Relaxed point defects in GeSi2 (Imma)

Each is one defect in a periodic cell, named by the atoms that it adds and removes. Nearby atoms may have rearranged, and its site needn't be the most stable one. Unless it was free, the lattice is the bulk crystal's, which may come from another functional.

One interstitial Si atom (Ge16Si33, charge -2), loosely relaxed in r2SCAN:
49
Lattice="0 -7.7949 5.5146 0 7.7949 5.5146 -11.6966 0 0" pbc="T T T"
Si -3.835 0.945 0.739
Ge -0.014 0.942 0.703
Si -7.915 0.886 0.781
Ge -5.864 0.919 2.046
Si -1.958 -2.914 2.094
Si -9.799 0.902 2.132
Si -1.946 0.934 2.122
Si -9.397 -2.901 2.237
Si -6.808 -2.951 3.093
Si -9.781 2.876 3.389
Si -1.955 2.909 3.4
Si -9.693 -4.872 3.511
Si -1.999 -4.843 3.458
Si -9.699 -0.959 3.546
Si -1.974 -0.991 3.48
Ge -5.859 2.904 3.506
Ge -5.84 -0.9 3.665
Ge -5.859 -4.986 3.88
Ge -0.01 -4.85 4.814
Ge -0.007 -0.975 4.846
Si -7.926 2.889 4.77
Si -3.814 2.94 4.799
Ge -0.012 2.99 4.806
Ge -0.021 6.774 4.806
Si -3.832 -0.937 4.928
Si -7.92 -4.964 5.049
Si -3.785 -4.877 4.991
Si -7.852 -0.86 4.993
Si -7.938 4.92 5.905
Si -3.708 4.938 6.057
Si -7.849 -2.899 6.218
Si -3.842 1.046 6.212
Ge -0.026 1.034 6.236
Si -3.865 -2.891 6.251
Ge -0.013 -2.911 6.29
Si -7.894 1.084 6.282
Ge -11.561 4.891 6.372
Ge -5.823 4.096 6.593
Si -9.725 -2.919 7.638
Ge -5.867 -2.905 7.587
Si -1.989 -2.903 7.636
Si -9.783 1.029 7.636
Si -1.981 1.012 7.626
Ge -5.844 1.172 7.558
Si -9.771 -0.938 8.924
Si -1.977 -0.936 8.938
Ge -5.847 -0.877 8.973
Si -7.879 -0.888 10.272
Si -3.851 -0.913 10.323

One interstitial Si atom (Ge16Si33, charge -1, atomic moments summing to 0.4 μB), loosely relaxed in r2SCAN:
49
Lattice="0 -7.7949 5.5146 0 7.7949 5.5146 -11.6966 0 0" pbc="T T T"
Ge -11.691 0.96 0.724
Si -7.889 0.951 0.746
Si -3.849 0.964 0.717
Ge -5.864 0.946 2.038
Si -1.969 -2.912 2.119
Si -9.761 0.953 2.136
Si -1.951 0.951 2.095
Si -9.633 -2.885 2.19
Si -6.924 -2.884 3.032
Si -9.734 2.911 3.434
Si -1.931 2.905 3.393
Si -9.718 -4.854 3.495
Si -1.985 -4.851 3.462
Si -1.988 -0.969 3.464
Si -9.721 -0.936 3.526
Ge -5.832 2.913 3.499
Ge -5.851 -0.884 3.64
Ge -5.845 -4.968 3.723
Ge -0.007 -4.847 4.828
Ge -0.021 -0.95 4.841
Si -7.855 2.927 4.832
Si -3.781 2.926 4.793
Ge -11.693 2.96 4.811
Si -3.808 -4.861 4.942
Si -3.84 -0.951 4.909
Si -7.887 -4.883 4.962
Si -7.865 -0.867 4.975
Si -7.949 4.913 6.084
Si -3.709 4.915 6.084
Si -7.844 -2.883 6.23
Si -3.866 -2.897 6.241
Si -3.84 1.023 6.206
Ge -0.001 -2.897 6.283
Ge -0.011 1.022 6.271
Si -7.888 1.065 6.28
Ge -11.657 4.892 6.311
Ge -5.774 3.942 6.642
Si -9.716 -2.918 7.643
Ge -5.859 -2.91 7.583
Si -1.98 -2.905 7.626
Ge -5.843 1.033 7.561
Si -1.983 1.003 7.631
Si -9.756 1.013 7.666
Si -1.971 -0.946 8.944
Si -9.728 -0.961 8.963
Ge -5.838 -0.945 9.028
Ge -0.007 -0.989 10.319
Si -3.837 -0.93 10.347
Si -7.847 -0.925 10.355
